Relaxed structures from a DFT study of HfCl4 adsorbed on InP(100)-(2×2), ending in P dimers with one H each

They can include metastable forms and reference structures, such as a clean host or a free molecule. Learned potentials proposed many of the starting structures, and made any amorphous part.

A slab (Cl4H8HfIn32P40), relaxed in r2SCAN+rVV10 with the first 36 atoms held:
85
Lattice="11.7716 0 0 0 11.7716 0 0 0 35" pbc="T T F"
H 9.888 3.954 5
H 4.827 4.875 5
H 4.002 9.84 5
H 10.713 10.761 5
P 0.841 0.858 5.992
P 7.988 2.084 5.992
P 6.727 6.744 5.992
P 2.102 7.97 5.992
P 9.548 3.659 6.342
P 5.167 5.169 6.342
P 3.662 9.545 6.342
P 11.052 11.055 6.342
In 8.865 0.208 7.516
In 11.735 2.735 7.516
In 6.096 2.969 7.502
In 8.619 5.86 7.502
In 2.979 6.093 7.516
In 5.849 8.621 7.516
In 0.21 8.854 7.502
In 2.733 11.746 7.502
P 4.414 1.472 8.81
P 10.3 7.357 8.81
P 1.472 4.414 8.851
P 7.357 10.3 8.851
P 7.357 4.414 9.139
P 1.472 10.3 9.139
P 10.3 1.472 9.177
P 4.414 7.357 9.177
In 0 0 10.48
In 5.886 0 10.48
In 2.943 2.943 10.48
In 8.829 2.943 10.48
In 0 5.886 10.48
In 5.886 5.886 10.48
In 2.943 8.829 10.48
In 8.829 8.829 10.48
P 7.294 1.515 11.947
P 4.46 4.35 11.945
P 10.253 4.482 11.944
P 4.361 10.369 11.949
P 1.543 1.418 11.963
P 7.43 7.305 11.958
P 1.399 7.413 11.953
P 10.357 10.227 11.952
In 5.895 8.847 13.249
In 0.016 2.97 13.261
In 2.922 5.867 13.252
In 8.831 11.757 13.254
In 2.969 0 13.598
In 5.859 2.924 13.559
In 8.865 5.894 13.582
In 11.753 8.817 13.596
P 10.297 1.488 14.622
P 4.409 7.36 14.615
P 1.451 4.444 14.687
P 7.347 10.314 14.668
P 7.372 4.38 15.079
P 1.473 10.294 15.145
P 4.419 1.48 15.172
P 10.317 7.341 15.188
In 11.709 0.262 16.338
In 5.779 6.006 16.274
In 8.673 8.958 16.339
In 8.917 2.725 16.375
In 2.684 3.002 16.365
In 3.006 8.563 16.356
In 6.169 11.765 16.385
In 0.246 5.823 16.463
P 3.672 5.146 17.544
P 5.133 9.623 17.541
P 9.561 11.099 17.546
P 11.075 3.639 17.573
P 6.636 7.985 17.675
P 8.007 0.888 17.913
P 0.863 2.072 17.894
P 2.147 6.733 17.934
Cl 8.122 5.376 18.57
H 10.724 3.923 18.911
H 4.073 4.843 18.867
H 4.874 9.843 18.914
H 9.895 10.753 18.874
Cl 10.421 7.822 19.426
Hf 8.124 7.49 19.811
Cl 7.549 9.704 20.397
Cl 7.562 6.485 21.821

A slab (Cl4H8HfIn32P40), relaxed in r2SCAN+rVV10 with the first 36 atoms held:
85
Lattice="11.7716 0 0 0 11.7716 0 0 0 35" pbc="T T F"
H 9.888 3.954 5
H 4.827 4.875 5
H 4.002 9.84 5
H 10.713 10.761 5
P 0.841 0.858 5.992
P 7.988 2.084 5.992
P 6.727 6.744 5.992
P 2.102 7.97 5.992
P 9.548 3.659 6.342
P 5.167 5.169 6.342
P 3.662 9.545 6.342
P 11.052 11.055 6.342
In 8.865 0.208 7.516
In 11.735 2.735 7.516
In 6.096 2.969 7.502
In 8.619 5.86 7.502
In 2.979 6.093 7.516
In 5.849 8.621 7.516
In 0.21 8.854 7.502
In 2.733 11.746 7.502
P 4.414 1.472 8.81
P 10.3 7.357 8.81
P 1.472 4.414 8.851
P 7.357 10.3 8.851
P 7.357 4.414 9.139
P 1.472 10.3 9.139
P 10.3 1.472 9.177
P 4.414 7.357 9.177
In 0 0 10.48
In 5.886 0 10.48
In 2.943 2.943 10.48
In 8.829 2.943 10.48
In 0 5.886 10.48
In 5.886 5.886 10.48
In 2.943 8.829 10.48
In 8.829 8.829 10.48
P 1.54 1.417 11.95
P 4.462 4.351 11.943
P 7.428 7.305 11.95
P 10.358 10.227 11.949
P 7.289 1.524 11.956
P 10.249 4.485 11.95
P 1.401 7.412 11.964
P 4.36 10.368 11.95
In 0.021 2.967 13.248
In 5.89 8.837 13.247
In 8.822 11.75 13.246
In 2.933 5.866 13.262
In 2.952 0.002 13.585
In 5.856 2.94 13.575
In 8.861 5.91 13.584
In 11.744 8.823 13.604
P 10.315 1.465 14.606
P 4.425 7.345 14.631
P 1.483 4.403 14.679
P 7.366 10.284 14.655
P 7.345 4.438 15.1
P 4.391 1.484 15.152
P 10.3 7.361 15.202
P 1.467 10.3 15.153
In 8.945 2.794 16.278
In 3.009 8.562 16.349
In 6.038 11.658 16.317
In 11.705 0.268 16.36
In 2.703 3.003 16.419
In 0.267 5.822 16.388
In 5.822 6.123 16.378
In 8.558 8.889 16.401
P 11.063 3.66 17.543
P 5.157 9.525 17.543
P 3.676 5.163 17.56
P 9.536 11.072 17.562
P 7.97 0.879 17.677
P 0.835 2.09 17.918
P 2.117 6.732 17.908
P 6.715 7.97 17.918
H 10.673 3.957 18.869
H 4.021 4.853 18.897
H 4.827 9.883 18.87
H 9.789 10.857 18.938
Cl 4.793 1.276 19.137
Cl 7.523 4.041 19.076
Hf 6.867 1.975 20.032
Cl 8.329 0.503 21.101
Cl 5.98 2.915 21.97
